Relaxed structures: I41/a CaMoO4(001) on C2/c YNbO4(010)

1 cell of CaMoO4(001) on 1 of YNbO4(010), with [010] along [001]; the film is strained by +3.6% and −4.9% in the plane and +0.6% along its normal. The learned potential PET-MAD placed the film on the substrate, for up to three pairs of terminations. DFT then relaxed up to 6 Å on each side of the interface, with the rest of the substrate held and the rest of the film rigid, and the same atoms of each slab alone.

The interface (7 Ca, 7 Mo, 8 Nb, 60 O and 8 Y atoms), relaxed in r2SCAN+rVV10:
90
Lattice="5.0729 0 0 0.4014 5.2699 0 0 0 56" pbc="T T F"
O 2.792 1.097 7.536
O 5.225 4.184 7.538
Y 1.469 2.636 8.527
Nb 3.804 0.003 8.592
O 5.032 1.264 9.419
O 2.984 4.005 9.413
O 2.441 1.314 10.225
O 0.501 3.956 10.225
Nb 1.268 0.001 11
Y 4.007 2.635 11.249
O 5.134 0.844 12.125
O 2.877 4.426 12.122
O 2.663 1.791 13.008
O 0.275 3.479 13.008
Y 3.805 0 13.906
Nb 1.469 2.635 14.148
O 0.308 1.34 14.968
O 2.63 3.93 14.968
O 2.845 1.34 15.662
O 5.166 3.93 15.662
Nb 4.005 2.635 16.482
Y 1.268 0 16.724
O 5.2 1.791 17.622
O 2.811 3.479 17.622
O 2.61 0.844 18.472
O 5.401 4.426 18.472
Y 1.469 2.635 19.37
Nb 3.805 0 19.611
O 4.965 1.296 20.431
O 3.045 3.975 20.431
O 2.429 1.296 21.126
O 0.509 3.975 21.126
Nb 1.268 0 21.946
Y 4.005 2.635 22.187
O 0.074 0.844 23.085
O 2.864 4.426 23.085
O 2.662 1.791 23.948
O 0.277 3.479 23.948
Y 3.805 0 24.829
Nb 1.469 2.634 25.098
O 0.266 1.331 25.891
O 2.674 3.936 25.892
O 2.74 1.417 26.601
O 5.273 3.852 26.602
Nb 4.006 2.634 27.417
Y 1.671 5.269 27.625
O 4.794 1.413 28.556
O 3.218 3.855 28.556
O 2.182 1.308 29.428
O 0.758 3.96 29.429
Mo 1.47 2.634 30.384
Ca 4.208 5.269 30.39
O 0.195 1.893 31.362
O 2.747 3.372 31.362
O 2.574 0.746 32.29
O 0.369 4.518 32.288
Ca 4.006 2.631 33.248
Mo 1.672 5.267 33.235
O 0.566 1.288 34.224
O 2.375 3.976 34.226
O 3.081 1.248 35.124
O 4.932 4.014 35.121
Ca 1.471 2.631 36.1
Mo 4.208 5.265 36.142
O 5.097 0.801 37.074
O 2.926 4.448 37.082
O 2.727 1.814 37.958
O 5.296 3.437 37.962
Mo 4.007 2.631 38.898
Ca 1.672 5.265 38.939
O 4.732 1.379 39.918
O 3.283 3.885 39.916
O 2.195 1.379 40.808
O 0.746 3.883 40.812
Mo 1.471 2.63 41.829
Ca 4.208 5.266 41.787
O 0.189 1.813 42.769
O 2.761 3.436 42.762
O 2.571 0.794 43.665
O 0.377 4.459 43.661
Ca 4.007 2.631 44.645
Mo 1.67 5.267 44.584
O 0.527 1.242 45.601
O 2.407 4.018 45.598
O 3.037 1.32 46.531
O 4.972 3.936 46.534
Ca 1.469 2.63 47.435
Mo 4.2 5.261 47.47
O 5.007 0.812 48.436
O 2.983 4.441 48.429

The strained slab of I41/a CaMoO4(001) alone (7 Ca, 7 Mo and 28 O atoms), relaxed in r2SCAN+rVV10:
42
Lattice="5.0729 0 0 0.4014 5.2699 0 0 0 32" pbc="T T F"
O 2.295 1.462 6.506
O 0.643 3.794 6.505
Mo 1.471 2.629 7.51
Ca 4.209 5.262 7.551
O 0.167 1.727 8.387
O 2.784 3.523 8.38
O 0.375 4.412 9.345
O 2.577 0.837 9.351
Mo 1.672 5.264 10.241
Ca 4.007 2.629 10.264
O 0.553 1.252 11.25
O 2.389 4.008 11.252
O 3.083 1.247 12.183
O 4.933 4.013 12.18
Ca 1.472 2.63 13.159
Mo 4.209 5.264 13.201
O 5.098 0.8 14.133
O 2.928 4.447 14.141
O 2.728 1.813 15.016
O 5.297 3.435 15.021
Mo 4.008 2.63 15.957
Ca 1.673 5.264 15.998
O 4.733 1.378 16.977
O 3.284 3.884 16.975
O 2.196 1.378 17.867
O 0.747 3.882 17.87
Ca 4.209 5.265 18.846
Mo 1.472 2.629 18.888
O 0.191 1.812 19.828
O 2.763 3.435 19.82
O 2.572 0.793 20.723
O 0.378 4.458 20.72
Mo 1.672 5.266 21.643
Ca 4.008 2.629 21.703
O 0.529 1.241 22.659
O 2.409 4.016 22.657
O 3.038 1.319 23.59
O 4.973 3.935 23.592
Ca 1.47 2.629 24.494
Mo 4.201 5.26 24.528
O 5.008 0.81 25.495
O 2.985 4.44 25.488
